Relaxed structures from a DFT study of the C54 TiSi2(001) / one sheet of graphene / bcc Mo(110) junction

They can include metastable forms and reference structures, such as a clean host or a free molecule. Learned potentials proposed many of the starting structures, and made any amorphous part.

The stack (56 C, 105 Mo, 72 Si and 36 Ti atoms), relaxed in r2SCAN+rVV10 under constraints:
269
Lattice="12.7995 0 0 6.231 11.1944 0 0 0 37" pbc="T T F"
Ti 6.4 0 6.504
Si 9.162 0.537 6.5
Si 11.841 1.062 6.5
Ti 1.804 1.599 6.504
Si 4.567 2.137 6.5
Si 7.246 2.661 6.5
Ti 10.009 3.198 6.504
Si 12.771 3.736 6.5
Si 2.651 4.26 6.5
Ti 5.413 4.798 6.504
Si 8.176 5.335 6.5
Si 10.855 5.859 6.5
Ti 13.617 6.397 6.504
Si 16.38 6.934 6.5
Si 6.259 7.459 6.5
Ti 9.022 7.996 6.504
Si 11.785 8.533 6.5
Si 14.463 9.058 6.5
Ti 17.226 9.595 6.504
Si 7.189 10.133 6.5
Si 9.868 10.657 6.5
Ti 0 0 8.611
Si 2.763 0.537 8.615
Si 5.441 1.062 8.615
Ti 8.204 1.599 8.611
Si 10.967 2.137 8.615
Si 13.646 2.661 8.615
Ti 3.609 3.198 8.611
Si 6.371 3.736 8.615
Si 9.05 4.26 8.615
Ti 11.813 4.798 8.611
Si 14.576 5.335 8.615
Si 4.455 5.859 8.615
Ti 7.218 6.397 8.611
Si 9.98 6.934 8.615
Si 12.659 7.459 8.615
Ti 15.422 7.996 8.611
Si 5.385 8.533 8.615
Si 8.064 9.058 8.615
Ti 10.826 9.595 8.611
Si 13.589 10.133 8.615
Si 16.268 10.657 8.615
Ti 10.494 0.817 10.722
Si 13.281 1.337 10.722
Si 3.15 1.853 10.743
Ti 5.897 2.398 10.747
Si 11.318 3.475 10.725
Ti 14.119 3.99 10.71
Ti 9.547 5.577 10.671
Si 12.309 6.122 10.72
Si 15.052 6.598 10.733
Si 7.661 7.746 10.725
Si 10.355 8.266 10.741
Ti 13.102 8.799 10.74
Si 11.289 10.931 10.742
Si 7.732 0.239 10.77
Si 8.633 2.971 10.754
Si 4.12 4.547 10.786
Si 6.753 5.079 10.82
Ti 4.964 7.19 10.798
Si 15.865 9.357 10.782
Si 5.745 9.882 10.764
Ti 8.543 10.374 10.785
Si 8.594 6.634 12.643
Si 14.09 7.597 12.741
Si 6.849 1.305 12.841
Si 9.527 1.92 12.82
Ti 12.3 2.431 12.794
Si 2.28 2.954 12.815
Si 10.438 4.604 12.841
Si 13.196 5.004 12.818
Ti 11.425 7.19 12.817
Si 16.885 8.394 12.843
Si 12.033 9.843 12.846
Si 17.669 11.044 12.849
Si 1.345 0.308 12.855
Ti 4.069 0.765 12.883
Si 4.938 3.417 12.886
Ti 6.726 8.829 12.916
Si 9.435 9.206 12.907
Ti 7.709 3.993 12.971
Ti 3.152 5.619 12.971
Ti 14.867 10.375 12.97
Si 5.986 6.187 13.073
Si 15.538 7.941 14.773
Si 13.196 8.752 14.773
Ti 1.711 1.688 14.922
Si 12.642 3.833 14.894
Si 10.801 5.845 14.927
Si 9.204 0.854 14.966
Si 11.742 1.221 14.971
Si 4.462 2.163 15.048
Ti 9.975 3.323 14.977
Si 2.395 4.092 15.014
Ti 5.405 4.677 15.022
Ti 13.594 6.283 14.959
Ti 8.101 6.463 14.987
Ti 10.741 8.725 15.047
Ti 17.162 9.808 14.96
Si 6.791 10.581 15.034
Ti 12.531 11.171 14.952
Si 6.991 2.369 15.062
Si 5.953 7.799 15.335
Si 8.276 8.908 15.303
Si 9.817 11.149 15.426
Si 3.395 5.983 15.84
Si 7.789 4.26 15.885
Si 14.816 10.055 15.879
C 11.363 7.882 18.03
C 12.339 5.187 18.079
C 10.954 5.471 18.103
C 12.756 7.593 18.116
C 10.526 3.067 18.224
C 13.227 6.268 18.226
C 10.482 6.799 18.218
C 10.888 9.198 18.225
C 11.907 2.792 18.26
C 12.802 3.866 18.275
C 10.075 4.398 18.328
C 11.792 10.264 18.374
C 12.366 1.481 18.537
C 9.651 2.01 18.548
C 13.615 8.649 18.477
C 13.152 9.976 18.485
C 14.149 3.595 18.644
C 9.154 7.068 18.648
C 9.547 9.464 18.611
C 5.103 0.385 18.65
C 11.472 0.411 18.664
C 10.102 0.682 18.668
C 0.943 1.198 18.738
C 14.542 5.994 18.72
C 3.726 0.668 18.811
C 7.37 1.184 18.767
C 5.999 1.453 18.76
C 1.84 2.283 18.78
C 8.289 2.256 18.764
C 8.749 4.664 18.757
C 15.039 4.679 18.841
C 8.657 8.381 18.774
C 14.967 8.392 18.814
C 9.062 10.776 18.808
C 15.424 10.805 18.812
C 14.044 11.042 18.754
C 3.237 1.993 18.903
C 5.534 2.787 18.915
C 7.833 3.583 18.909
C 6.438 3.85 18.91
C 3.643 4.405 18.949
C 8.263 5.985 18.889
C 6.856 6.251 18.937
C 4.056 6.806 18.945
C 15.449 7.07 18.93
C 7.261 8.658 18.927
C 17.273 9.206 18.889
C 15.881 9.474 18.936
C 6.763 9.988 18.949
C 18.169 10.275 18.862
C 7.661 11.071 18.868
C 4.139 3.074 18.984
C 5.954 5.183 19.004
C 4.55 5.476 19.035
C 6.359 7.581 19.02
C 4.956 7.872 18.982
Mo 1.007 0.18 21.14
Mo 6.193 0.741 21.081
Mo 11.337 1.229 21.06
Mo 8.884 2.316 21.061
Mo 14.037 2.86 21.11
Mo 11.608 3.921 21.147
Mo 9.155 4.951 21.08
Mo 14.306 5.532 21.103
Mo 9.448 7.609 21.07
Mo 14.604 8.178 21.092
Mo 12.176 9.241 21.121
Mo 17.331 9.729 21.149
Mo 9.711 10.28 21.103
Mo 14.88 10.829 21.092
Mo 3.704 1.76 21.155
Mo 6.414 3.418 21.165
Mo 3.954 4.416 21.189
Mo 6.702 6.075 21.177
Mo 11.873 6.573 21.172
Mo 4.256 7.066 21.188
Mo 6.996 8.719 21.175
Mo 10 0.45 23.293
Mo 2.361 0.973 23.325
Mo 7.539 1.505 23.296
Mo 12.708 2.031 23.314
Mo 10.27 3.106 23.292
Mo 2.602 3.635 23.337
Mo 7.822 4.171 23.323
Mo 12.961 4.689 23.323
Mo 10.533 5.785 23.314
Mo 15.662 6.307 23.344
Mo 8.096 6.84 23.333
Mo 13.22 7.367 23.32
Mo 10.792 8.456 23.312
Mo 15.944 8.976 23.331
Mo 8.355 9.504 23.324
Mo 13.49 10.041 23.298
Mo 18.677 10.575 23.341
Mo 11.05 11.107 23.319
Mo 5.082 2.567 23.355
Mo 5.345 5.238 23.377
Mo 5.614 7.907 23.371
Mo 1.005 0.171 25.579
Mo 6.18 0.699 25.572
Mo 11.348 1.249 25.57
Mo 3.722 1.776 25.581
Mo 8.899 2.303 25.57
Mo 14.066 2.837 25.582
Mo 6.447 3.362 25.577
Mo 11.613 3.907 25.571
Mo 3.984 4.442 25.586
Mo 9.165 4.966 25.578
Mo 14.329 5.508 25.584
Mo 6.712 6.032 25.584
Mo 11.878 6.572 25.573
Mo 4.248 7.112 25.586
Mo 9.428 7.638 25.581
Mo 14.592 8.179 25.58
Mo 6.975 8.701 25.582
Mo 12.144 9.236 25.573
Mo 17.313 9.782 25.576
Mo 9.691 10.305 25.579
Mo 14.861 10.843 25.57
Mo 9.991 0.441 27.83
Mo 2.364 0.974 27.83
Mo 7.537 1.507 27.83
Mo 12.71 2.04 27.83
Mo 5.083 2.573 27.83
Mo 10.256 3.107 27.83
Mo 2.629 3.64 27.83
Mo 7.802 4.173 27.83
Mo 12.974 4.706 27.83
Mo 5.348 5.239 27.83
Mo 10.52 5.772 27.83
Mo 15.693 6.305 27.83
Mo 8.066 6.838 27.83
Mo 13.239 7.371 27.83
Mo 5.612 7.904 27.83
Mo 10.785 8.437 27.83
Mo 15.958 8.97 27.83
Mo 8.331 9.503 27.83
Mo 13.504 10.036 27.83
Mo 18.676 10.569 27.83
Mo 11.05 11.102 27.83
Mo 1.005 0.175 30.082
Mo 6.178 0.708 30.082
Mo 11.351 1.241 30.082
Mo 3.724 1.774 30.082
Mo 8.897 2.307 30.082
Mo 14.069 2.84 30.082
Mo 6.442 3.373 30.082
Mo 11.615 3.906 30.082
Mo 3.988 4.439 30.082
Mo 9.161 4.972 30.082
Mo 14.334 5.505 30.082
Mo 6.707 6.038 30.082
Mo 11.88 6.571 30.082
Mo 4.253 7.104 30.082
Mo 9.426 7.638 30.082
Mo 14.598 8.171 30.082
Mo 6.972 8.704 30.082
Mo 12.144 9.237 30.082
Mo 17.317 9.77 30.082
Mo 9.69 10.303 30.082
Mo 14.863 10.836 30.082

The stack (56 C, 105 Mo, 66 Si and 33 Ti atoms), relaxed in r2SCAN+rVV10 under constraints:
260
Lattice="12.7995 0 0 6.231 11.1944 0 0 0 37" pbc="T T F"
Ti 6.4 0 6.504
Si 9.162 0.537 6.5
Si 11.841 1.062 6.5
Ti 1.804 1.599 6.504
Si 4.567 2.137 6.5
Si 7.246 2.661 6.5
Ti 10.009 3.198 6.504
Si 12.771 3.736 6.5
Si 2.651 4.26 6.5
Ti 5.413 4.798 6.504
Si 8.176 5.335 6.5
Si 10.855 5.859 6.5
Ti 13.617 6.397 6.504
Si 16.38 6.934 6.5
Si 6.259 7.459 6.5
Ti 9.022 7.996 6.504
Si 11.785 8.533 6.5
Si 14.463 9.058 6.5
Ti 17.226 9.595 6.504
Si 7.189 10.133 6.5
Si 9.868 10.657 6.5
Ti 0 0 8.611
Si 2.763 0.537 8.615
Si 5.441 1.062 8.615
Ti 8.204 1.599 8.611
Si 10.967 2.137 8.615
Si 13.646 2.661 8.615
Ti 3.609 3.198 8.611
Si 6.371 3.736 8.615
Si 9.05 4.26 8.615
Ti 11.813 4.798 8.611
Si 14.576 5.335 8.615
Si 4.455 5.859 8.615
Ti 7.218 6.397 8.611
Si 9.98 6.934 8.615
Si 12.659 7.459 8.615
Ti 15.422 7.996 8.611
Si 5.385 8.533 8.615
Si 8.064 9.058 8.615
Ti 10.826 9.595 8.611
Si 13.589 10.133 8.615
Si 16.268 10.657 8.615
Ti 10.472 0.81 10.682
Si 13.214 1.393 10.713
Ti 5.905 2.374 10.717
Ti 14.116 3.992 10.723
Si 4.077 4.509 10.737
Ti 9.51 5.617 10.736
Si 14.998 6.63 10.711
Ti 4.947 7.219 10.75
Si 10.386 8.232 10.741
Si 5.805 9.838 10.749
Ti 8.538 10.389 10.737
Si 11.282 10.951 10.736
Si 7.724 0.244 10.764
Si 3.136 1.855 10.764
Si 8.616 2.954 10.758
Si 11.316 3.5 10.757
Si 6.76 5.081 10.778
Si 12.289 6.111 10.785
Si 7.701 7.711 10.814
Ti 13.128 8.787 10.825
Si 15.918 9.332 10.756
Si 17.755 11.081 12.719
Si 1.229 0.365 12.797
Si 6.808 1.303 12.846
Si 9.583 1.873 12.775
Si 4.986 3.409 12.802
Si 13.328 5.1 12.81
Ti 3.174 5.568 12.84
Ti 3.987 0.707 12.905
Ti 12.276 2.464 12.861
Si 2.19 2.906 12.853
Ti 7.691 4.048 12.915
Si 10.285 4.526 12.869
Si 5.723 6.1 12.866
Si 8.733 6.784 12.878
Ti 11.402 7.199 12.898
Si 14.383 7.609 12.87
Si 16.73 8.252 12.867
Ti 6.71 8.791 12.941
Si 9.49 9.184 12.885
Si 11.86 9.912 12.898
Ti 14.892 10.333 12.9
Si 13.089 8.727 14.485
Si 11.835 4.801 14.575
Si 7.206 6.476 14.599
Si 17.152 9.848 14.605
Si 8.25 10.31 14.621
Si 9.114 0.682 14.802
Si 4.618 2.16 14.84
Si 2.761 4.127 14.825
Si 11.863 1.024 14.883
Si 7.238 2.556 14.856
Ti 5.44 4.608 14.945
Ti 10.038 3.015 15.015
Ti 6.531 0.037 15.071
Ti 1.804 1.597 15.052
Ti 13.774 6.33 15.118
C 13.375 8.041 16.84
C 12.863 9.431 16.887
C 14.753 7.777 17.139
C 13.786 10.484 17.147
C 12.491 6.988 17.21
C 9.783 3.766 17.336
C 14.328 5.378 17.297
C 12.956 5.653 17.25
C 15.22 6.464 17.3
C 7.071 0.599 17.355
C 1.572 1.649 17.411
C 15.593 8.84 17.536
C 11.556 9.655 17.47
C 5.7 0.866 17.556
C 10.243 2.445 17.638
C 10.69 4.836 17.571
C 11.148 7.25 17.565
C 15.106 10.158 17.564
C 2.94 1.38 17.701
C 9.334 1.366 17.736
C 13.896 2.986 17.661
C 12.531 3.271 17.746
C 8.425 4.038 17.674
C 14.768 4.082 17.729
C 12.071 4.611 17.666
C 3.763 6.189 17.705
C 10.24 6.168 17.695
C 8.855 6.441 17.745
C 10.671 8.572 17.691
C 11.056 10.961 17.672
C 3.44 0.054 17.824
C 0.679 0.607 17.845
C 7.964 1.623 17.779
C 11.612 2.192 17.777
C 3.832 2.46 17.842
C 7.522 2.985 17.806
C 3.358 3.787 17.839
C 5.66 4.583 17.797
C 4.259 4.87 17.776
C 7.964 5.374 17.803
C 4.674 7.26 17.85
C 16.971 8.571 17.821
C 9.274 8.841 17.814
C 9.776 0.024 17.877
C 5.232 2.164 17.883
C 6.135 3.253 17.889
C 6.573 5.659 17.929
C 6.077 6.989 17.911
C 8.378 7.771 17.88
C 6.485 9.392 17.921
C 8.781 10.167 17.938
C 17.406 10.97 17.922
C 12.09 0.868 17.954
C 6.982 8.062 17.97
C 17.885 9.649 17.965
C 7.379 10.472 17.952
Mo 11.641 7.525 19.942
Mo 8.455 0.642 20.009
Mo 13.842 3.761 19.962
Mo 11.384 4.88 19.984
Mo 8.917 5.92 20.034
Mo 14.407 9.164 20.039
Mo 11.911 10.16 20.015
Mo 3.208 0.066 20.095
Mo 0.755 1.035 20.135
Mo 5.917 1.623 20.112
Mo 11.146 2.244 20.071
Mo 3.473 2.707 20.107
Mo 8.654 3.272 20.08
Mo 6.184 4.31 20.107
Mo 3.725 5.396 20.084
Mo 14.083 6.486 20.105
Mo 6.436 6.952 20.14
Mo 16.801 8.075 20.095
Mo 9.167 8.604 20.083
Mo 6.714 9.591 20.148
Mo 17.101 10.742 20.123
Mo 12.749 5.667 22.208
Mo 10.297 6.722 22.238
Mo 13 8.336 22.243
Mo 10.575 9.384 22.247
Mo 12.204 0.336 22.3
Mo 4.594 0.854 22.279
Mo 9.745 1.395 22.27
Mo 2.121 1.931 22.292
Mo 7.308 2.454 22.265
Mo 12.465 3.012 22.257
Mo 4.849 3.526 22.291
Mo 10.02 4.071 22.267
Mo 15.193 4.583 22.274
Mo 7.568 5.124 22.296
Mo 5.087 6.185 22.297
Mo 15.428 7.247 22.27
Mo 7.839 7.778 22.308
Mo 5.353 8.851 22.319
Mo 15.688 9.922 22.277
Mo 8.105 10.445 22.319
Mo 13.264 10.986 22.258
Mo 3.226 0.055 24.527
Mo 8.39 0.592 24.521
Mo 0.764 1.138 24.53
Mo 5.939 1.657 24.529
Mo 11.111 2.201 24.524
Mo 3.484 2.722 24.532
Mo 8.661 3.255 24.523
Mo 13.823 3.804 24.519
Mo 6.206 4.324 24.527
Mo 11.375 4.865 24.517
Mo 3.742 5.391 24.533
Mo 8.928 5.919 24.527
Mo 14.087 6.462 24.515
Mo 6.467 6.989 24.539
Mo 11.644 7.521 24.506
Mo 16.805 8.057 24.535
Mo 9.195 8.581 24.525
Mo 14.354 9.122 24.521
Mo 6.732 9.66 24.536
Mo 11.908 10.185 24.524
Mo 17.07 10.726 24.535
Mo 12.205 0.328 26.778
Mo 4.579 0.861 26.778
Mo 9.751 1.394 26.778
Mo 2.125 1.927 26.778
Mo 7.297 2.461 26.778
Mo 12.47 2.994 26.778
Mo 4.843 3.527 26.778
Mo 10.016 4.06 26.778
Mo 15.189 4.593 26.778
Mo 7.562 5.126 26.778
Mo 12.735 5.659 26.778
Mo 5.108 6.192 26.778
Mo 10.28 6.725 26.778
Mo 15.453 7.258 26.778
Mo 7.826 7.791 26.778
Mo 12.999 8.324 26.778
Mo 5.372 8.857 26.778
Mo 10.545 9.39 26.778
Mo 15.718 9.923 26.778
Mo 8.091 10.457 26.778
Mo 13.264 10.99 26.778
Mo 3.219 0.062 29.03
Mo 8.392 0.595 29.03
Mo 0.765 1.128 29.03
Mo 5.938 1.661 29.03
Mo 11.111 2.194 29.03
Mo 3.484 2.727 29.03
Mo 8.657 3.26 29.03
Mo 13.829 3.793 29.03
Mo 6.203 4.326 29.03
Mo 11.375 4.859 29.03
Mo 3.748 5.392 29.03
Mo 8.921 5.925 29.03
Mo 14.094 6.459 29.03
Mo 6.467 6.992 29.03
Mo 11.64 7.525 29.03
Mo 16.813 8.058 29.03
Mo 9.186 8.591 29.03
Mo 14.358 9.124 29.03
Mo 6.732 9.657 29.03
Mo 11.904 10.19 29.03
Mo 17.077 10.723 29.03

One of the parted halves (70 Si and 35 Ti atoms), relaxed in r2SCAN+rVV10 with the first 42 atoms held:
105
Lattice="12.7995 0 0 6.231 11.1944 0 0 0 37" pbc="T T F"
Ti 6.4 0 6.504
Si 9.162 0.537 6.5
Si 11.841 1.062 6.5
Ti 1.804 1.599 6.504
Si 4.567 2.137 6.5
Si 7.246 2.661 6.5
Ti 10.009 3.198 6.504
Si 12.771 3.736 6.5
Si 2.651 4.26 6.5
Ti 5.413 4.798 6.504
Si 8.176 5.335 6.5
Si 10.855 5.859 6.5
Ti 13.617 6.397 6.504
Si 16.38 6.934 6.5
Si 6.259 7.459 6.5
Ti 9.022 7.996 6.504
Si 11.785 8.533 6.5
Si 14.463 9.058 6.5
Ti 17.226 9.595 6.504
Si 7.189 10.133 6.5
Si 9.868 10.657 6.5
Ti 0 0 8.611
Si 2.763 0.537 8.615
Si 5.441 1.062 8.615
Ti 8.204 1.599 8.611
Si 10.967 2.137 8.615
Si 13.646 2.661 8.615
Ti 3.609 3.198 8.611
Si 6.371 3.736 8.615
Si 9.05 4.26 8.615
Ti 11.813 4.798 8.611
Si 14.576 5.335 8.615
Si 4.455 5.859 8.615
Ti 7.218 6.397 8.611
Si 9.98 6.934 8.615
Si 12.659 7.459 8.615
Ti 15.422 7.996 8.611
Si 5.385 8.533 8.615
Si 8.064 9.058 8.615
Ti 10.826 9.595 8.611
Si 13.589 10.133 8.615
Si 16.268 10.657 8.615
Si 7.74 0.249 10.745
Ti 10.502 0.799 10.733
Si 13.264 1.349 10.745
Si 3.144 1.849 10.745
Ti 5.906 2.399 10.733
Si 8.669 2.949 10.746
Si 11.347 3.448 10.746
Ti 14.112 3.997 10.733
Si 4.074 4.548 10.745
Si 6.753 5.047 10.746
Ti 9.516 5.598 10.733
Si 12.277 6.146 10.745
Si 14.958 6.647 10.745
Ti 4.92 7.196 10.733
Si 7.682 7.746 10.745
Si 10.362 8.247 10.744
Ti 13.123 8.795 10.733
Si 15.886 9.345 10.745
Si 5.767 9.844 10.746
Ti 8.529 10.395 10.733
Si 11.291 10.944 10.745
Si 1.356 0.273 12.824
Si 6.846 1.324 12.822
Si 9.561 1.871 12.824
Si 2.252 2.925 12.824
Si 4.966 3.472 12.824
Si 10.456 4.526 12.824
Si 13.172 5.072 12.822
Si 5.862 6.123 12.824
Si 8.574 6.672 12.823
Si 14.064 7.722 12.823
Si 16.779 8.269 12.824
Si 9.471 9.321 12.823
Si 12.183 9.868 12.824
Si 17.673 10.919 12.823
Ti 4.102 0.799 12.924
Ti 12.306 2.398 12.926
Ti 7.711 3.998 12.927
Ti 3.117 5.598 12.925
Ti 11.32 7.196 12.921
Ti 6.725 8.795 12.927
Ti 14.928 10.395 12.925
Ti 1.805 1.599 14.912
Ti 10.01 3.2 14.909
Ti 5.415 4.796 14.913
Ti 13.617 6.398 14.913
Ti 9.028 7.995 14.914
Ti 17.223 9.595 14.913
Ti 12.631 11.191 14.912
Si 9.225 0.722 14.963
Si 11.785 0.873 14.96
Si 4.623 2.318 14.962
Si 7.182 2.474 14.958
Si 12.833 3.92 14.957
Si 2.593 4.08 14.961
Si 8.248 5.517 14.96
Si 10.802 5.682 14.962
Si 16.437 7.117 14.96
Si 6.196 7.274 14.96
Si 11.848 8.707 14.958
Si 14.4 8.879 14.958
Si 7.262 10.311 14.961
Si 9.819 10.473 14.959

One of the parted halves (56 C and 105 Mo atoms), relaxed in r2SCAN+rVV10 with the first 42 atoms held:
161
Lattice="12.7995 0 0 6.231 11.1944 0 0 0 37" pbc="T T F"
Mo 8.33 0.071 27.164
Mo 0.703 0.604 27.164
Mo 5.876 1.137 27.164
Mo 11.049 1.671 27.164
Mo 3.422 2.204 27.164
Mo 8.595 2.737 27.164
Mo 13.767 3.27 27.164
Mo 6.141 3.803 27.164
Mo 11.313 4.336 27.164
Mo 3.687 4.869 27.164
Mo 8.859 5.402 27.164
Mo 14.032 5.935 27.164
Mo 6.405 6.468 27.164
Mo 11.578 7.001 27.164
Mo 16.751 7.534 27.164
Mo 9.124 8.067 27.164
Mo 14.297 8.6 27.164
Mo 6.67 9.133 27.164
Mo 11.843 9.667 27.164
Mo 17.015 10.2 27.164
Mo 9.388 10.733 27.164
Mo 4.517 0.338 29.416
Mo 9.69 0.871 29.416
Mo 2.063 1.404 29.416
Mo 7.235 1.937 29.416
Mo 12.408 2.47 29.416
Mo 4.781 3.003 29.416
Mo 9.954 3.536 29.416
Mo 2.327 4.069 29.416
Mo 7.5 4.602 29.416
Mo 12.673 5.135 29.416
Mo 5.046 5.669 29.416
Mo 10.219 6.202 29.416
Mo 15.391 6.735 29.416
Mo 7.765 7.268 29.416
Mo 12.937 7.801 29.416
Mo 5.311 8.334 29.416
Mo 10.483 8.867 29.416
Mo 15.656 9.4 29.416
Mo 8.029 9.933 29.416
Mo 13.202 10.466 29.416
Mo 18.375 10.999 29.416
C 10.943 7.624 17.45
C 11.361 10.026 17.412
C 9.975 10.31 17.411
C 9.561 7.907 17.476
C 11.832 8.703 17.55
C 3.273 0.437 17.585
C 5.542 1.231 17.561
C 4.167 1.512 17.56
C 9.094 9.232 17.592
C 12.24 11.099 17.627
C 9.144 5.514 17.721
C 11.409 6.308 17.677
C 8.683 6.84 17.72
C 6.424 2.293 17.822
C 3.707 2.823 17.844
C 10.511 5.243 17.756
C 5.97 3.62 17.883
C 4.603 3.888 17.947
C 8.251 4.45 17.939
C 1.935 0.706 17.986
C 6.875 4.69 18.005
C 12.76 6.038 18.018
C 13.163 8.433 17.978
C 7.766 9.501 18.026
C 13.57 10.833 18.045
C 7.786 2.043 18.056
C 10.074 2.855 18.112
C 2.34 3.102 18.101
C 8.699 3.122 18.066
C 10.966 3.928 18.058
C 7.337 7.097 18.062
C 13.655 7.122 18.137
C 9.645 0.453 18.24
C 8.247 0.72 18.216
C 1.443 2.017 18.158
C 12.348 3.639 18.224
C 14.65 4.422 18.236
C 13.247 4.723 18.2
C 4.143 5.216 18.186
C 6.425 6.017 18.157
C 5.038 6.286 18.192
C 6.864 8.418 18.224
C 14.057 9.515 18.188
C 7.273 10.816 18.168
C 11.941 1.228 18.35
C 10.544 1.521 18.274
C 12.842 2.31 18.268
C 15.551 5.506 18.297
C 15.054 6.835 18.279
C 4.56 7.621 18.303
C 5.46 8.687 18.257
C 15.461 9.244 18.272
C 16.364 10.315 18.343
C 18.67 11.091 18.276
C 15.958 7.914 18.365
C 17.767 10.018 18.353
Mo 7.259 1.945 20.392
Mo 4.801 3.011 20.419
Mo 9.966 3.521 20.421
Mo 7.501 4.613 20.381
Mo 7.753 7.26 20.404
Mo 12.915 7.833 20.431
Mo 8.052 9.907 20.421
Mo 13.204 10.492 20.41
Mo 4.528 0.332 20.499
Mo 9.715 0.837 20.491
Mo 2.099 1.38 20.451
Mo 12.439 2.482 20.509
Mo 2.332 4.061 20.492
Mo 12.666 5.157 20.467
Mo 5.034 5.696 20.46
Mo 10.21 6.21 20.464
Mo 15.366 6.73 20.521
Mo 5.302 8.371 20.504
Mo 10.485 8.869 20.507
Mo 15.653 9.375 20.512
Mo 18.403 11.025 20.516
Mo 5.867 1.141 22.631
Mo 8.591 2.744 22.625
Mo 6.14 3.803 22.613
Mo 8.871 5.401 22.616
Mo 6.423 6.466 22.644
Mo 9.14 8.073 22.645
Mo 8.31 0.078 22.656
Mo 0.735 0.605 22.672
Mo 11.049 1.676 22.689
Mo 3.434 2.218 22.654
Mo 13.78 3.272 22.672
Mo 11.314 4.332 22.665
Mo 3.694 4.871 22.676
Mo 14.017 5.936 22.672
Mo 11.57 6.987 22.652
Mo 16.756 7.535 22.699
Mo 14.268 8.605 22.67
Mo 6.701 9.133 22.665
Mo 11.833 9.657 22.654
Mo 17.018 10.202 22.703
Mo 9.405 10.747 22.657
Mo 4.52 0.339 24.907
Mo 9.685 0.883 24.91
Mo 2.067 1.405 24.918
Mo 7.235 1.947 24.902
Mo 12.411 2.467 24.917
Mo 4.787 2.998 24.905
Mo 9.952 3.547 24.904
Mo 2.331 4.073 24.918
Mo 7.503 4.6 24.899
Mo 12.673 5.135 24.917
Mo 5.054 5.659 24.906
Mo 10.218 6.205 24.906
Mo 15.391 6.74 24.918
Mo 7.77 7.259 24.907
Mo 12.936 7.803 24.918
Mo 5.318 8.326 24.914
Mo 10.485 8.867 24.908
Mo 15.653 9.408 24.917
Mo 8.035 9.929 24.917
Mo 13.2 10.475 24.914
Mo 18.38 10.996 24.918
